Relaxed structures from a DFT study of these cases:
- tetrakis(ethylmethylamido)hafnium adsorbed on Cu2O(100) with 5.6 bridging OH per nm² (a model of copper's native oxide)
- the reaction O-H* + Hf(NEtMe)4 → O-Hf(NEtMe)3* + HNEtMe (Hf(NEtMe)4 = tetrakis(ethylmethylamido)hafnium) on Cu2O(100) with 5.6 bridging OH per nm² (a model of copper's native oxide)
- the reaction Hf(NEtMe)4 → Hf(NEtMe)3* + NEtMe* (with further changes of bonds; Hf(NEtMe)4 = tetrakis(ethylmethylamido)hafnium) on Cu2O(100) with 5.6 bridging OH per nm² (a model of copper's native oxide)

They can include metastable forms and reference structures, such as a clean host or a free molecule. Learned potentials proposed many of the starting structures, and made any amorphous part.

A slab (C12Cu64H48HfN4O40), relaxed in r2SCAN+rVV10 with the first 56 atoms held:
169
Lattice="11.9648 0 0 0 11.9648 0 0 0 32.5" pbc="T T F"
H 2.984 0.804 6.008
H 8.967 0.816 6.012
H 5.975 3.802 6.002
H 11.955 3.81 6.005
H 2.991 6.791 6.003
H 8.97 6.787 6
H -0.001 9.783 6.015
H 5.982 9.79 6.003
O 5.976 2.989 6.521
O 11.957 2.994 6.521
O 2.989 5.976 6.522
O 8.971 5.975 6.521
O 5.98 8.975 6.521
O 11.962 8.967 6.53
O 2.984 11.954 6.526
O 8.966 11.963 6.525
Cu 1.565 0.014 7.71
Cu 4.402 0.014 7.711
Cu 7.549 0.019 7.712
Cu 10.384 0.017 7.71
Cu 1.411 3.013 7.706
Cu 4.558 3.011 7.706
Cu 7.394 3.013 7.707
Cu 10.54 3.014 7.707
Cu 1.57 6.001 7.706
Cu 4.406 5.999 7.708
Cu 7.552 5.999 7.706
Cu 10.388 6.001 7.708
Cu 1.416 8.988 7.714
Cu 4.563 8.997 7.706
Cu 7.397 8.995 7.708
Cu 10.542 8.988 7.713
O 5.975 0.001 8.656
O 2.984 2.988 8.651
O 8.967 2.99 8.653
O 5.98 5.982 8.652
O 11.962 5.983 8.652
O 2.992 8.972 8.655
O 8.968 8.971 8.656
O 11.957 11.963 8.655
Cu 2.983 1.487 9.714
Cu 5.978 1.505 9.71
Cu 8.969 1.488 9.714
Cu 11.958 1.503 9.708
Cu 2.985 4.491 9.708
Cu 5.98 4.481 9.716
Cu 8.97 4.493 9.71
Cu 11.96 4.482 9.714
Cu 2.989 7.469 9.715
Cu 5.978 7.486 9.708
Cu 8.969 7.469 9.718
Cu 11.961 7.485 9.71
Cu 2.986 10.476 9.71
Cu 5.977 10.464 9.718
Cu 8.969 10.476 9.71
Cu 11.958 10.46 9.715
O 3.009 0.003 10.794
O 0.022 2.989 10.787
O 6.002 2.985 10.798
O 2.999 5.983 10.79
O 8.865 5.975 10.792
O 0.025 8.972 10.792
O 5.973 8.966 10.78
O 8.964 11.961 10.789
Cu 1.529 3.021 11.848
Cu 1.454 6.039 11.79
Cu 10.383 5.995 11.823
Cu 7.476 8.918 11.83
Cu 10.481 8.937 11.843
Cu 1.515 0.008 11.864
Cu 4.5 0.037 11.874
Cu 7.483 2.948 11.892
Cu 4.529 3.009 11.894
Cu 10.488 2.979 11.851
Cu 7.401 5.847 11.909
Cu 4.456 5.874 11.908
Cu 4.5 9.045 11.866
Cu 1.518 9.08 11.869
Cu 10.466 11.945 11.851
Cu 7.476 11.96 11.871
O 11.907 6.068 12.84
O 9.003 2.948 12.933
O 3.02 3.12 12.934
O 8.972 8.867 12.891
O 3.023 9.194 12.936
O 0.006 11.935 12.911
O 5.99 0.004 12.951
O 5.919 5.683 13.007
Cu 8.987 1.338 13.832
Cu 0.031 1.567 13.811
Cu 11.95 4.481 13.769
Cu 2.728 4.723 13.796
Cu 6.047 7.312 13.831
Cu 2.764 7.619 13.818
Cu 11.886 7.61 13.848
Cu 6.08 10.304 13.754
Cu 8.974 10.444 13.827
Cu 3.034 1.575 13.912
Cu 8.986 4.519 13.887
Cu 8.957 7.31 13.871
Cu 11.903 10.385 13.889
Cu 6.148 1.53 13.972
Cu 6.072 4.149 14.033
Cu 3.085 10.721 13.957
O 0.015 3.038 14.921
O 2.384 6.188 14.899
O 6.102 8.818 14.883
O 8.964 11.865 15.008
O 3.006 0.187 15.108
O 8.931 5.92 15.098
O 11.807 8.987 15.093
O 6.191 2.797 15.35
H 0.826 3.051 15.446
H 6.92 8.818 15.396
H 9.786 11.857 15.515
H 9.749 5.929 15.611
H 0.643 8.969 15.632
H 2.964 6.183 15.669
H 3.721 0.299 15.769
H 7.049 2.92 15.81
H 4.632 5.298 15.848
H 9.481 2.813 15.954
H 6.491 0.134 16.071
H 5.339 10.763 16.075
H 2.344 4.115 16.184
C 5.846 11.495 16.721
H 10.551 1.733 16.848
C 4.717 5.074 16.93
H 2.265 1.746 16.955
C 9.759 2.477 16.961
H 5.794 5.069 17.127
H 8.225 1.001 17.184
C 2.661 3.863 17.215
N 4.101 3.817 17.284
N 4.892 0.366 17.433
H 6.512 10.923 17.385
H 3.138 11.151 17.449
H 10.192 3.334 17.482
H 4.291 5.92 17.497
C 2 2.562 17.633
H 0.912 2.668 17.627
C 8.565 1.901 17.707
Hf 5.414 2.339 17.793
N 7.445 2.818 17.843
H 2.278 4.69 17.841
H 8.366 4.74 18.024
C 3.883 11.548 18.157
H 4.845 9.598 18.34
H 2.298 2.281 18.644
C 7.796 4.005 18.608
H 8.91 1.572 18.703
H 3.347 0.267 18.819
H 6.896 4.508 18.977
C 4.42 10.377 18.976
H 6.751 0.341 19.458
H 8.393 3.744 19.497
H 3.6 9.929 19.54
H 3.634 4.046 19.72
H 5.184 10.695 19.686
N 4.959 2.416 19.802
C 6.782 0.829 20.436
H 7.574 1.578 20.413
C 4.017 3.32 20.435
C 5.454 1.472 20.796
H 3.158 2.782 20.87
H 4.699 0.688 20.987
H 7.048 0.068 21.172
H 4.489 3.872 21.263
H 5.581 1.993 21.757

A slab (C9Cu64H39HfN3O40), relaxed in r2SCAN+rVV10 with the first 56 atoms held:
156
Lattice="11.9648 0 0 0 11.9648 0 0 0 32.5" pbc="T T F"
H 2.984 0.804 6.008
H 8.967 0.816 6.012
H 5.975 3.802 6.002
H 11.955 3.81 6.005
H 2.991 6.791 6.003
H 8.97 6.787 6
H -0.001 9.783 6.015
H 5.982 9.79 6.003
O 5.976 2.989 6.521
O 11.957 2.994 6.521
O 2.989 5.976 6.522
O 8.971 5.975 6.521
O 5.98 8.975 6.521
O 11.962 8.967 6.53
O 2.984 11.954 6.526
O 8.966 11.963 6.525
Cu 1.565 0.014 7.71
Cu 4.402 0.014 7.711
Cu 7.549 0.019 7.712
Cu 10.384 0.017 7.71
Cu 1.411 3.013 7.706
Cu 4.558 3.011 7.706
Cu 7.394 3.013 7.707
Cu 10.54 3.014 7.707
Cu 1.57 6.001 7.706
Cu 4.406 5.999 7.708
Cu 7.552 5.999 7.706
Cu 10.388 6.001 7.708
Cu 1.416 8.988 7.714
Cu 4.563 8.997 7.706
Cu 7.397 8.995 7.708
Cu 10.542 8.988 7.713
O 5.975 0.001 8.656
O 2.984 2.988 8.651
O 8.967 2.99 8.653
O 5.98 5.982 8.652
O 11.962 5.983 8.652
O 2.992 8.972 8.655
O 8.968 8.971 8.656
O 11.957 11.963 8.655
Cu 2.983 1.487 9.714
Cu 5.978 1.505 9.71
Cu 8.969 1.488 9.714
Cu 11.958 1.503 9.708
Cu 2.985 4.491 9.708
Cu 5.98 4.481 9.716
Cu 8.97 4.493 9.71
Cu 11.96 4.482 9.714
Cu 2.989 7.469 9.715
Cu 5.978 7.486 9.708
Cu 8.969 7.469 9.718
Cu 11.961 7.485 9.71
Cu 2.986 10.476 9.71
Cu 5.977 10.464 9.718
Cu 8.969 10.476 9.71
Cu 11.958 10.46 9.715
O 5.999 2.991 10.79
O 11.963 2.991 10.785
O 2.978 5.974 10.786
O 9.002 5.977 10.795
O 0.009 8.97 10.795
O 5.999 8.972 10.79
O 2.975 11.961 10.79
O 8.904 11.963 10.79
Cu 1.5 2.967 11.846
Cu 4.481 5.978 11.843
Cu 1.456 11.934 11.829
Cu 4.511 2.956 11.866
Cu 7.492 2.998 11.865
Cu 10.477 2.993 11.863
Cu 1.503 6.003 11.882
Cu 7.504 5.987 11.86
Cu 10.488 6.017 11.882
Cu 1.51 8.949 11.861
Cu 4.514 8.957 11.871
Cu 7.491 8.972 11.866
Cu 10.489 8.978 11.877
Cu 10.401 11.945 11.851
Cu 4.446 11.95 11.891
Cu 7.421 11.961 11.882
O 3.002 2.916 12.907
O 8.989 3.004 12.936
O 5.986 6 12.897
O 3.014 8.92 12.925
O 8.988 8.978 12.937
O 11.913 11.925 12.887
O 0.016 6.063 12.961
O 5.933 11.962 12.968
Cu 11.951 1.56 13.794
Cu 3.028 7.322 13.842
Cu 2.873 10.518 13.824
Cu 2.852 1.355 13.863
Cu 8.93 1.425 13.874
Cu 6.037 1.586 13.884
Cu 6.045 4.435 13.85
Cu 0.028 4.463 13.853
Cu 3.018 4.48 13.857
Cu 9.022 4.582 13.877
Cu 9.011 7.408 13.887
Cu 6.04 7.555 13.87
Cu 0.007 10.382 13.885
Cu 6.024 10.386 13.902
Cu 8.931 10.552 13.884
Cu 0.081 7.606 13.957
O 6.069 3.029 15.044
O 11.921 2.996 14.963
O 3.034 5.895 15.036
O 2.725 11.907 15.001
O 8.823 0.009 15.061
O 9.015 5.993 15.076
O 0.022 9.02 15.133
O 6.068 8.956 15.077
H 0.727 2.957 15.545
H 6.909 3.034 15.521
H 3.871 5.884 15.518
H 6.915 8.956 15.54
H 9.593 0.016 15.642
H 9.848 5.998 15.566
H 0.809 9.121 15.705
H 3.124 8.046 16.219
H 11.542 11.726 16.341
H 4.021 9.55 16.388
H 11.099 1.446 16.649
H 4.162 1.806 16.628
C 3.324 8.878 16.91
Hf 2.401 11.549 16.915
C 11.522 0.546 17.115
H 5.718 1.188 17.168
N 2.096 9.559 17.31
C 4.684 1.38 17.492
H 1.658 3.434 17.497
N 0.897 0.75 17.639
H 11.857 3.361 17.649
H 1.031 7.769 17.567
H 11.314 9.597 17.653
H 3.867 8.473 17.777
N 4.036 0.158 17.94
H 10.831 0.204 17.901
C 1.253 8.697 18.121
C 0.833 3.196 18.177
H 4.707 2.159 18.266
C 11.921 9.366 18.531
H 5.811 11.239 18.62
C 0.958 1.761 18.684
H 0.877 3.904 19.008
H 1.813 8.383 19.017
C 4.777 11.406 18.962
H 0.153 10.295 19.072
H 4.323 10.417 19.087
H 1.912 1.651 19.207
H 11.341 8.706 19.178
H 0.165 1.569 19.425
C 4.8 0.145 20.315
H 5.276 1.125 20.251
H 3.784 0.284 20.69
H 5.358 11.518 21.044

A slab (C9Cu64H39HfN3O40), relaxed in r2SCAN+rVV10 with the first 56 atoms held:
156
Lattice="11.9648 0 0 0 11.9648 0 0 0 32.5" pbc="T T F"
H 2.984 0.804 6.008
H 8.967 0.816 6.012
H 5.975 3.802 6.002
H 11.955 3.81 6.005
H 2.991 6.791 6.003
H 8.97 6.787 6
H -0.001 9.783 6.015
H 5.982 9.79 6.003
O 5.976 2.989 6.521
O 11.957 2.994 6.521
O 2.989 5.976 6.522
O 8.971 5.975 6.521
O 5.98 8.975 6.521
O 11.962 8.967 6.53
O 2.984 11.954 6.526
O 8.966 11.963 6.525
Cu 1.565 0.014 7.71
Cu 4.402 0.014 7.711
Cu 7.549 0.019 7.712
Cu 10.384 0.017 7.71
Cu 1.411 3.013 7.706
Cu 4.558 3.011 7.706
Cu 7.394 3.013 7.707
Cu 10.54 3.014 7.707
Cu 1.57 6.001 7.706
Cu 4.406 5.999 7.708
Cu 7.552 5.999 7.706
Cu 10.388 6.001 7.708
Cu 1.416 8.988 7.714
Cu 4.563 8.997 7.706
Cu 7.397 8.995 7.708
Cu 10.542 8.988 7.713
O 5.975 0.001 8.656
O 2.984 2.988 8.651
O 8.967 2.99 8.653
O 5.98 5.982 8.652
O 11.962 5.983 8.652
O 2.992 8.972 8.655
O 8.968 8.971 8.656
O 11.957 11.963 8.655
Cu 2.983 1.487 9.714
Cu 5.978 1.505 9.71
Cu 8.969 1.488 9.714
Cu 11.958 1.503 9.708
Cu 2.985 4.491 9.708
Cu 5.98 4.481 9.716
Cu 8.97 4.493 9.71
Cu 11.96 4.482 9.714
Cu 2.989 7.469 9.715
Cu 5.978 7.486 9.708
Cu 8.969 7.469 9.718
Cu 11.961 7.485 9.71
Cu 2.986 10.476 9.71
Cu 5.977 10.464 9.718
Cu 8.969 10.476 9.71
Cu 11.958 10.46 9.715
O 0.008 2.992 10.785
O 5.99 2.991 10.792
O 2.986 5.973 10.786
O 9.006 5.977 10.795
O 5.992 8.971 10.791
O 11.96 8.971 10.795
O 2.97 11.961 10.791
O 8.91 11.963 10.79
Cu 4.491 5.976 11.841
Cu 1.455 11.937 11.835
Cu 4.506 2.942 11.874
Cu 1.506 2.958 11.851
Cu 7.489 3 11.86
Cu 10.484 2.995 11.86
Cu 1.511 6.008 11.88
Cu 7.509 5.989 11.859
Cu 10.492 6.02 11.882
Cu 1.496 8.958 11.861
Cu 4.504 8.967 11.868
Cu 7.48 8.971 11.873
Cu 10.474 8.98 11.878
Cu 4.441 11.948 11.892
Cu 7.423 11.958 11.877
Cu 10.402 11.953 11.856
O 3.001 2.884 12.924
O 8.991 3.005 12.926
O 5.995 6.003 12.898
O 3.002 8.939 12.921
O 8.977 8.977 12.944
O 11.912 11.943 12.894
O 0.024 6.074 12.956
O 5.934 11.96 12.961
Cu 11.961 1.576 13.801
Cu 6.048 4.436 13.847
Cu 3.036 4.464 13.847
Cu 3.045 7.334 13.823
Cu 2.864 10.526 13.843
Cu 2.834 1.331 13.894
Cu 8.916 1.429 13.869
Cu 6.047 1.587 13.871
Cu 0.043 4.477 13.852
Cu 9.02 4.579 13.873
Cu 9.007 7.407 13.892
Cu 6.009 7.56 13.872
Cu 5.991 10.387 13.904
Cu 11.941 10.394 13.885
Cu 8.911 10.553 13.885
Cu 0.06 7.614 13.959
O 6.059 3.026 15.037
O 11.945 3.015 14.968
O 3.072 5.897 15.003
O 8.791 0.015 15.056
O 9.011 5.986 15.075
O 5.991 8.959 15.082
O 11.931 9.031 15.123
O 2.715 11.893 15.054
H 0.758 2.978 15.541
H 6.887 3.03 15.534
H 3.914 5.888 15.478
H 9.842 5.992 15.568
H 6.817 8.961 15.582
H 9.551 0.018 15.651
H 0.725 9.152 15.739
H 2.887 7.909 16.307
H 3.826 9.398 16.331
H 11.497 11.76 16.322
H 4.627 1.299 16.354
H 11.091 1.489 16.627
C 3.121 8.792 16.918
Hf 2.34 11.533 16.948
C 11.475 0.575 17.1
H 5.928 0.521 17.261
N 1.911 9.534 17.269
C 4.948 1.013 17.358
H 1.68 3.397 17.544
H 11.873 3.381 17.646
H 0.817 7.781 17.618
H 11.133 9.644 17.615
N 0.839 0.742 17.662
H 3.665 8.446 17.812
H 10.753 0.247 17.865
H 5.095 1.941 17.929
N 3.97 0.147 17.999
C 1.053 8.731 18.126
C 0.829 3.188 18.2
C 11.731 9.434 18.504
C 0.896 1.75 18.71
H 0.871 3.895 19.032
H 1.605 8.449 19.039
H 11.938 10.379 19.013
H 11.138 8.806 19.171
H 1.832 1.618 19.261
H 5.353 11.28 19.343
H 0.076 1.581 19.427
C 4.366 11.772 19.35
H 3.278 9.911 19.56
H 4.5 0.736 19.931
C 3.36 10.88 20.055
H 2.366 11.338 20.067
H 3.658 10.707 21.09

A slab (C12Cu64H48HfN4O40), relaxed in r2SCAN+rVV10 with the first 56 atoms held:
169
Lattice="11.9648 0 0 0 11.9648 0 0 0 32.5" pbc="T T F"
H 2.984 0.804 6.008
H 8.967 0.816 6.012
H 5.975 3.802 6.002
H 11.955 3.81 6.005
H 2.991 6.791 6.003
H 8.97 6.787 6
H -0.001 9.783 6.015
H 5.982 9.79 6.003
O 5.976 2.989 6.521
O 11.957 2.994 6.521
O 2.989 5.976 6.522
O 8.971 5.975 6.521
O 5.98 8.975 6.521
O 11.962 8.967 6.53
O 2.984 11.954 6.526
O 8.966 11.963 6.525
Cu 1.565 0.014 7.71
Cu 4.402 0.014 7.711
Cu 7.549 0.019 7.712
Cu 10.384 0.017 7.71
Cu 1.411 3.013 7.706
Cu 4.558 3.011 7.706
Cu 7.394 3.013 7.707
Cu 10.54 3.014 7.707
Cu 1.57 6.001 7.706
Cu 4.406 5.999 7.708
Cu 7.552 5.999 7.706
Cu 10.388 6.001 7.708
Cu 1.416 8.988 7.714
Cu 4.563 8.997 7.706
Cu 7.397 8.995 7.708
Cu 10.542 8.988 7.713
O 5.975 0.001 8.656
O 2.984 2.988 8.651
O 8.967 2.99 8.653
O 5.98 5.982 8.652
O 11.962 5.983 8.652
O 2.992 8.972 8.655
O 8.968 8.971 8.656
O 11.957 11.963 8.655
Cu 2.983 1.487 9.714
Cu 5.978 1.505 9.71
Cu 8.969 1.488 9.714
Cu 11.958 1.503 9.708
Cu 2.985 4.491 9.708
Cu 5.98 4.481 9.716
Cu 8.97 4.493 9.71
Cu 11.96 4.482 9.714
Cu 2.989 7.469 9.715
Cu 5.978 7.486 9.708
Cu 8.969 7.469 9.718
Cu 11.961 7.485 9.71
Cu 2.986 10.476 9.71
Cu 5.977 10.464 9.718
Cu 8.969 10.476 9.71
Cu 11.958 10.46 9.715
O 3.001 0.001 10.79
O 8.911 -0.001 10.801
O 5.981 2.986 10.788
O 11.916 2.989 10.786
O 2.991 5.978 10.8
O 8.992 5.978 10.797
O 0.03 8.97 10.777
O 5.998 8.969 10.787
Cu 1.494 0.034 11.841
Cu 10.429 0.021 11.843
Cu 1.479 5.976 11.829
Cu 4.505 5.962 11.828
Cu 7.481 5.956 11.848
Cu 4.501 9.016 11.85
Cu 10.507 8.999 11.839
Cu 1.444 3.013 11.858
Cu 4.494 3.006 11.863
Cu 7.459 2.984 11.876
Cu 10.431 3.001 11.877
Cu 10.493 5.983 11.864
Cu 1.491 8.947 11.885
Cu 7.5 8.951 11.851
Cu 4.471 11.916 11.897
Cu 7.426 11.918 11.901
O 11.948 0.042 12.882
O 2.97 3.025 12.877
O 5.978 5.925 12.906
O 0.026 5.986 12.938
O 9.019 9.027 12.898
O 2.996 9.059 12.911
O 8.94 3.013 12.964
O 5.939 11.818 13.001
Cu 2.935 1.454 13.839
Cu 11.869 4.387 13.843
Cu 9.098 7.42 13.804
Cu 11.883 7.596 13.828
Cu 11.941 10.443 13.844
Cu 8.959 1.435 13.901
Cu 6.014 1.474 13.872
Cu 11.877 1.59 13.866
Cu 6.017 4.353 13.852
Cu 8.954 4.587 13.915
Cu 6.334 7.484 13.869
Cu 6.221 10.196 13.869
Cu 2.905 10.621 13.881
Cu 9.072 10.6 13.85
Cu 2.893 4.171 14.297
Cu 3.811 8.132 14.252
O 6.051 2.921 15.036
O 9.102 6.039 15.035
O 11.86 9.018 15.014
O 9.086 0.02 15.078
O 2.809 0.072 15.059
O 11.807 2.992 15.068
O 6.742 8.872 15.142
H 7.69 9.019 15.289
H 6.906 2.936 15.487
H 10.945 2.98 15.505
H 8.347 6.199 15.631
H 1.4 6.511 15.593
O 4.597 7.291 15.617
H 0.678 9.019 15.58
H 8.304 11.928 15.643
H 3.564 0.085 15.66
H 3.599 5.878 15.825
N 2.914 5.1 15.942
H 6.079 11.118 15.999
H 0.831 5.006 16.328
C 1.64 5.735 16.326
H 2.317 2.463 16.502
H 4.408 3.857 16.692
H 6.292 5.001 16.787
H 2.537 8.369 16.805
H 5.203 1.195 16.935
C 3.443 4.236 17.035
H 8.018 4.761 17.112
Hf 5.699 8.003 17.073
C 6.211 11.242 17.084
H 7.217 11.693 17.232
H 1.727 6.191 17.318
C 2.531 3.077 17.382
N 7.284 6.727 17.445
C 7.11 5.282 17.457
H 9.389 6.748 17.505
H 3.326 9.782 17.507
C 5.186 0.306 17.574
H 4.177 11.848 17.571
C 2.63 8.964 17.717
N 6.153 9.947 17.71
H 1.577 3.41 17.793
H 3.618 4.877 17.909
H 8.603 8.257 17.942
H 1.659 9.408 17.952
H 3.014 2.445 18.13
C 8.537 7.169 18.06
H 6.872 4.877 18.451
H 5.39 0.631 18.596
N 4.425 7.512 18.651
C 3.126 8.114 18.878
H 2.378 7.331 19.102
C 6.388 10.039 19.143
H 7.324 10.581 19.356
C 8.691 6.817 19.537
H 6.485 9.043 19.585
H 8.681 5.737 19.696
H 5.783 6.284 19.683
H 5.579 10.546 19.688
C 4.817 6.768 19.826
H 3.158 8.745 19.786
H 9.642 7.196 19.914
H 4.083 5.982 20.077
H 7.891 7.255 20.136
H 4.896 7.412 20.72

A slab (C12Cu64H48HfN4O40), relaxed in r2SCAN+rVV10 with the first 56 atoms held:
169
Lattice="11.9648 0 0 0 11.9648 0 0 0 32.5" pbc="T T F"
H 2.984 0.804 6.008
H 8.967 0.816 6.012
H 5.975 3.802 6.002
H 11.955 3.81 6.005
H 2.991 6.791 6.003
H 8.97 6.787 6
H -0.001 9.783 6.015
H 5.982 9.79 6.003
O 5.976 2.989 6.521
O 11.957 2.994 6.521
O 2.989 5.976 6.522
O 8.971 5.975 6.521
O 5.98 8.975 6.521
O 11.962 8.967 6.53
O 2.984 11.954 6.526
O 8.966 11.963 6.525
Cu 1.565 0.014 7.71
Cu 4.402 0.014 7.711
Cu 7.549 0.019 7.712
Cu 10.384 0.017 7.71
Cu 1.411 3.013 7.706
Cu 4.558 3.011 7.706
Cu 7.394 3.013 7.707
Cu 10.54 3.014 7.707
Cu 1.57 6.001 7.706
Cu 4.406 5.999 7.708
Cu 7.552 5.999 7.706
Cu 10.388 6.001 7.708
Cu 1.416 8.988 7.714
Cu 4.563 8.997 7.706
Cu 7.397 8.995 7.708
Cu 10.542 8.988 7.713
O 5.975 0.001 8.656
O 2.984 2.988 8.651
O 8.967 2.99 8.653
O 5.98 5.982 8.652
O 11.962 5.983 8.652
O 2.992 8.972 8.655
O 8.968 8.971 8.656
O 11.957 11.963 8.655
Cu 2.983 1.487 9.714
Cu 5.978 1.505 9.71
Cu 8.969 1.488 9.714
Cu 11.958 1.503 9.708
Cu 2.985 4.491 9.708
Cu 5.98 4.481 9.716
Cu 8.97 4.493 9.71
Cu 11.96 4.482 9.714
Cu 2.989 7.469 9.715
Cu 5.978 7.486 9.708
Cu 8.969 7.469 9.718
Cu 11.961 7.485 9.71
Cu 2.986 10.476 9.71
Cu 5.977 10.464 9.718
Cu 8.969 10.476 9.71
Cu 11.958 10.46 9.715
O 2.941 -0.001 10.784
O 0.003 2.986 10.783
O 5.997 2.99 10.793
O 3.016 5.978 10.79
O 8.866 5.977 10.789
O 0.025 8.969 10.796
O 5.962 8.971 10.792
O 9.057 11.963 10.791
Cu 1.507 3.021 11.839
Cu 1.502 5.994 11.83
Cu 10.384 5.98 11.816
Cu 4.465 11.962 11.805
Cu 7.538 11.955 11.821
Cu 4.507 3.047 11.869
Cu 7.502 2.975 11.855
Cu 10.481 2.98 11.858
Cu 4.458 5.986 11.928
Cu 7.398 5.985 11.902
Cu 1.512 8.945 11.887
Cu 4.485 8.947 11.889
Cu 7.465 8.975 11.853
Cu 10.488 8.958 11.857
Cu 1.495 11.909 11.914
Cu 10.525 11.907 11.909
O 11.918 5.981 12.817
O 5.996 11.954 12.816
O 8.997 2.973 12.935
O 2.995 3.118 12.912
O 8.976 8.976 12.903
O 5.932 5.987 13.024
O 3.002 8.926 12.973
O 0.033 11.842 13.023
Cu 3.063 1.53 13.821
Cu 6.073 1.532 13.799
Cu 0.011 4.415 13.768
Cu 11.939 7.506 13.831
Cu 6.009 10.428 13.83
Cu 3.084 10.573 13.807
Cu 9.04 1.39 13.869
Cu 0.066 1.495 13.881
Cu 6.085 4.383 13.901
Cu 8.927 4.56 13.863
Cu 2.806 4.664 13.904
Cu 2.934 7.354 13.938
Cu 8.912 7.409 13.858
Cu 5.998 7.599 13.907
Cu 9.012 10.534 13.871
Cu 0.082 10.279 13.99
O 3.136 0.079 14.95
O 11.945 2.994 14.941
O 6.16 2.912 15.018
O 8.8 5.988 15.034
O 11.935 8.826 15.101
O 6.007 9.054 15.061
O 9.022 11.944 15.068
O 2.848 5.999 15.224
H 3.975 0.09 15.43
H 7.024 2.884 15.451
H 0.703 3.062 15.579
H 9.557 5.997 15.633
H 6.84 9.063 15.551
H 9.852 11.93 15.561
H 3.715 5.8 15.717
H 0.708 8.632 15.738
H 3.509 8.807 16.082
H 2.352 10.115 16.24
H 11.759 6.396 16.295
H 3.591 3.224 16.431
H 11.06 4.777 16.395
H 6.215 6.433 16.493
C 2.827 9.291 16.797
H 5.812 4.189 17.013
C 11.523 5.579 16.99
H 5.086 7.683 17.015
N 1.803 8.324 17.191
N 4.399 5.702 17.309
C 5.467 6.689 17.262
H 11.26 2.747 17.457
C 3.93 3.279 17.472
H 4.486 10.466 17.53
H 1.007 2.318 17.592
C 4.942 4.394 17.649
Hf 2.399 6.355 17.598
H 0.402 9.855 17.599
H 4.372 2.313 17.726
N 0.755 5.132 17.68
H 10.762 5.952 17.7
C 3.647 9.895 17.936
C 0.15 2.73 18.134
H 3.057 3.424 18.114
C 0.799 8.939 18.06
H 6.008 6.764 18.219
H 11.918 8.261 18.198
H 3.046 10.57 18.549
H 4.051 9.117 18.591
C 0.468 4.118 18.685
H 5.313 4.399 18.688
H 11.882 2.044 18.952
H 1.188 9.202 19.05
H 11.583 4.451 19.303
H 1.328 4.052 19.358
N 2.614 6.435 19.635
H 4.689 6.378 19.752
H 0.55 6.777 19.889
C 3.83 6.328 20.423
C 1.457 6.666 20.486
H 3.849 4.17 20.598
H 3.911 7.194 21.101
H 1.577 7.58 21.086
C 3.931 5.045 21.248
H 1.278 5.838 21.184
H 4.892 4.998 21.765
H 3.147 4.98 22.003
